Relaxed surfaces of Ti6Fe5VN2 (R-3m)

Miller indices refer to the conventional cell with roughly a = 7.9 Å, c = 19.4 Å. A slab's termination, or an adsorbate's site, needn't be the most stable one. Unless it was free, the lattice is the bulk crystal's, which may come from another functional.

A (0001) slab (20 Fe, 8 N, 24 Ti and 4 V atoms, net moment 25.3 μB), relaxed in r2SCAN with the first 21 atoms held:
56
Lattice="7.8862 0 0 -3.9431 6.8297 0 0 0 26.2408" pbc="T T F"
N 0 0 11.027
Fe 3.943 0 11.027
Fe -1.972 3.415 11.027
Fe 1.972 3.415 11.027
V 0 4.553 11.682
Ti 0 1.71 12.249
Ti -2.462 5.975 12.249
Ti 2.462 5.975 12.249
Fe 2.652 1.531 12.395
Fe 5.234 1.531 12.395
Fe 3.943 3.767 12.395
Ti -1.485 3.696 13.846
Ti 1.485 3.696 13.846
Ti 0 6.267 13.846
N 0 2.277 14.274
Fe 3.943 2.277 14.274
N -1.972 5.691 14.274
N 1.972 5.691 14.274
Ti 1.485 0.857 14.703
Ti 6.402 0.857 14.703
Ti 3.943 5.115 14.703
Ti 0 1.692 7.531
Ti -2.478 5.984 7.531
Ti 2.478 5.984 7.531
N 1.971 1.138 7.74
N 5.915 1.138 7.74
Fe 0 4.553 7.694
N 3.943 4.554 7.74
Ti 3.943 0.585 8.269
Ti 2.478 3.122 8.269
Ti 5.408 3.122 8.269
Fe 0 3.065 9.608
Fe -1.289 5.297 9.608
Fe 1.289 5.297 9.608
Ti 1.502 0.867 9.866
Ti 6.385 0.867 9.866
Ti 3.943 5.096 9.866
V 3.943 2.277 10.33
Fe 3.943 0.803 16.197
Fe 2.667 3.013 16.197
Fe 5.219 3.013 16.197
Ti 0 2.839 16.257
Ti -1.485 5.41 16.257
Ti 1.485 5.41 16.257
V 0 0 16.883
N 0 4.553 17.521
Fe 1.958 1.13 17.6
Fe 5.929 1.13 17.6
Fe 3.943 4.569 17.6
V 3.943 2.277 18.431
Ti -1.513 3.68 18.568
Ti 1.513 3.68 18.568
Ti 0 6.3 18.568
Fe 0 1.516 18.939
Fe -2.63 6.072 18.939
Fe 2.63 6.072 18.939

A (10-11) slab (20 Fe, 8 N, 24 Ti and 4 V atoms, net moment 23.8 μB), relaxed in r2SCAN with the first 21 atoms held:
56
Lattice="7.8862 0 0 -3.9431 6.883 0 0 0 26.0954" pbc="T T F"
Ti 3.943 2.846 11.496
Ti -2.462 5.447 11.495
Ti 2.462 5.447 11.495
N 0 0 11.898
Fe 3.943 0 11.898
N -1.972 3.441 11.898
N 1.972 3.441 11.898
Ti 1.481 1.436 12.3
Ti 6.405 1.436 12.3
Ti 0 4.037 12.299
V 3.943 1.371 13.829
Fe -1.291 6.098 13.795
Fe 1.291 6.098 13.795
Ti 2.459 3.697 13.923
Ti 5.428 3.697 13.923
Ti 3.943 6.295 13.916
Fe 0 2.304 14.335
Fe 1.972 1.129 15.12
Fe 5.915 1.129 15.12
Fe 0 4.571 15.12
N 3.943 4.571 15.12
V 3.943 5.913 7.198
Fe 2.646 3.785 7.332
Fe 5.24 3.785 7.332
Ti 0 4.084 7.593
Ti 1.568 1.44 7.652
Ti 6.318 1.44 7.652
Fe 3.943 0.043 7.801
N 0 2.3 8.622
Fe -1.992 5.742 8.591
Fe 1.992 5.742 8.591
Fe 3.943 2.309 8.692
Fe 3.943 4.577 9.433
Ti 0 0.573 9.896
Ti -1.474 3.221 9.899
Ti 1.474 3.221 9.899
Fe 2.645 0.764 9.98
Fe 5.241 0.764 9.98
V 0 5.518 9.969
Fe 0 6.84 15.93
Ti 3.943 2.823 16.269
Ti -2.452 5.463 16.251
Ti 2.452 5.463 16.251
V 0 0.869 16.482
Fe -1.288 3.045 16.485
Fe 1.288 3.045 16.485
Ti 2.468 0.791 17.893
Ti 5.418 0.791 17.893
Ti 0 5.097 17.873
N 3.943 2.248 18.38
Fe 0 2.296 18.429
N -1.941 5.683 18.398
N 1.941 5.683 18.398
Ti 3.943 6.209 18.546
Ti 2.452 3.679 18.574
Ti 5.435 3.679 18.574

A (11-20) slab (30 Fe, 12 N, 36 Ti and 6 V atoms, net moment 37.7 μB), relaxed in r2SCAN with the first 28 atoms held:
84
Lattice="7.9324 0 0 0.0922 11.1851 0 0 0 25.2382" pbc="T T F"
Fe 5.933 0.468 11.293
Fe 2.092 10.717 11.293
Ti 0.51 4.184 11.487
Ti 3.502 4.191 11.483
Ti 4.523 6.994 11.483
Ti 7.515 7.001 11.487
N 2.006 2.796 11.974
Fe 5.972 2.796 11.974
Fe 2.052 8.389 11.974
N 6.018 8.389 11.974
Ti 0.51 1.402 12.464
Ti 3.503 1.408 12.461
Ti 4.522 9.777 12.461
Ti 7.514 9.783 12.464
Fe 6.012 5.124 12.654
Fe 2.013 6.061 12.654
N 0 0 13.945
N 3.966 0 13.945
Ti 5.95 0.698 13.945
Fe 7.295 3.293 13.945
V 4.783 3.352 13.945
Ti 2.027 3.514 13.945
Fe 0.046 5.593 13.945
Fe 4.012 5.593 13.945
Ti 5.998 7.671 13.945
V 3.242 7.833 13.945
Fe 0.729 7.892 13.945
Ti 2.075 10.487 13.945
Fe 5.88 5.056 7.369
Fe 2.145 6.129 7.369
Ti 0.535 1.445 7.728
Ti 7.489 9.74 7.728
Ti 3.559 1.461 7.793
Ti 4.465 9.724 7.793
N 2.037 2.801 7.942
N 5.988 8.385 7.942
Fe 5.977 2.85 7.972
Fe 2.047 8.335 7.972
Ti 3.476 4.197 8.541
Ti 4.549 6.988 8.541
Fe 5.937 0.455 8.61
Ti 0.553 4.164 8.573
Ti 7.472 7.021 8.573
Fe 2.088 10.73 8.61
Fe 0 0 10.015
Fe 3.966 0 10.031
Fe 4.652 2.299 9.969
V 7.179 2.254 9.956
Ti 5.998 4.871 9.989
N 0.046 5.593 9.987
N 4.012 5.593 10.001
Ti 2.026 6.314 9.989
V 0.845 8.931 9.956
Fe 3.373 8.886 9.969
Ti 1.96 2.06 10.061
Ti 6.064 9.125 10.061
Fe 6.014 5.121 15.239
Fe 2.011 6.064 15.239
Ti 0.493 1.396 15.415
Ti 3.524 1.407 15.402
Ti 4.5 9.779 15.402
Ti 7.532 9.789 15.415
N 1.994 2.782 15.934
N 6.031 8.403 15.934
Fe 5.992 2.797 15.991
Fe 2.033 8.388 15.991
Ti 0.491 4.192 16.364
Ti 3.507 4.19 16.389
Ti 4.518 6.995 16.389
Ti 7.534 6.993 16.364
Fe 5.913 0.463 16.629
Fe 2.112 10.722 16.629
Ti 2.05 1.869 17.745
Ti 5.974 9.316 17.745
Fe 0 0 17.751
Ti 5.98 5.016 17.788
N 0.046 5.593 17.766
N 4.012 5.593 17.756
Ti 2.045 6.169 17.788
Fe 3.966 0 17.889
Fe 4.638 2.301 17.885
Fe 3.387 8.884 17.885
V 7.1 2.219 18.098
V 0.925 8.966 18.098

A (10-14) slab (30 Fe, 12 N, 36 Ti and 6 V atoms, net moment 38.7 μB), relaxed in r2SCAN with the first 34 atoms held:
84
Lattice="7.8862 0 0 0 11.1855 0 0 0 26.4736" pbc="T T F"
V 3.943 9.017 11.191
Fe 0 7.963 11.316
Ti 1.481 1.471 11.482
Ti 6.405 1.471 11.482
Ti 2.459 4.254 11.505
Ti 5.428 4.254 11.505
N 0 0.065 11.98
Fe 3.943 0.065 11.98
Fe 0 5.658 11.98
N 3.943 5.658 11.98
Ti 2.459 7.063 12.455
Ti 5.428 7.063 12.455
Ti 1.481 9.845 12.479
Ti 6.405 9.845 12.479
Fe 0 3.353 12.644
V 3.943 2.299 12.769
Fe 1.291 5.174 13.943
Fe 6.595 5.174 13.943
Ti 3.943 9.156 13.949
Fe 2.652 0.517 13.984
Fe 5.234 0.517 13.984
Ti 0 0.748 13.968
Fe 1.972 2.845 13.963
Fe 5.915 2.845 13.963
Ti 3.943 4.943 13.958
Ti 0 7.72 13.978
N 1.972 8.438 13.963
N 5.915 8.438 13.963
V 0 3.392 15.158
Fe 3.943 2.338 15.282
Ti 2.462 7.031 15.448
Ti 5.424 7.031 15.448
Ti 1.485 9.814 15.471
Ti 6.402 9.814 15.471
Fe 3.943 2.342 7.355
Ti 2.453 7.026 7.744
Ti 5.433 7.026 7.744
Ti 1.513 9.99 7.75
Ti 6.373 9.99 7.75
N 0 0.169 7.922
Fe 3.943 0.165 7.984
Fe 0 5.428 8.037
N 3.943 5.675 7.954
Ti 1.472 1.508 8.54
Ti 6.414 1.508 8.54
Ti 2.537 4.292 8.583
Ti 5.349 4.292 8.583
Fe 3.943 8.956 8.552
V 0 7.926 8.674
Fe 2.651 10.804 9.941
Fe 5.235 10.804 9.941
Ti 3.943 2.145 10.033
N 1.955 2.881 9.977
N 5.931 2.881 9.977
Ti 0 3.634 10.017
Fe 1.286 6.132 9.966
Fe 6.6 6.132 9.966
Fe 1.962 8.47 9.994
Fe 5.925 8.47 9.994
Ti 0 10.561 10.043
Ti 3.943 6.394 10.079
Fe 3.943 0.029 15.948
N 0 0.036 15.965
Fe 0 5.619 16.019
N 3.943 5.637 15.967
Ti 1.505 1.426 16.408
Ti 6.381 1.426 16.408
Ti 2.442 4.234 16.435
Ti 5.444 4.234 16.435
Fe 3.943 8.903 16.618
V 0 7.877 16.797
Ti 3.943 2.165 17.849
N 1.965 2.827 17.797
N 5.921 2.827 17.797
Ti 3.943 6.515 17.804
Ti 0 10.425 17.842
Ti 0 3.413 17.874
Fe 1.999 8.443 17.949
Fe 5.887 8.443 17.949
Fe 2.684 10.765 17.938
Fe 5.202 10.765 17.938
Fe 1.292 6.1 18.009
Fe 6.594 6.1 18.009
V 3.943 9.268 19.297
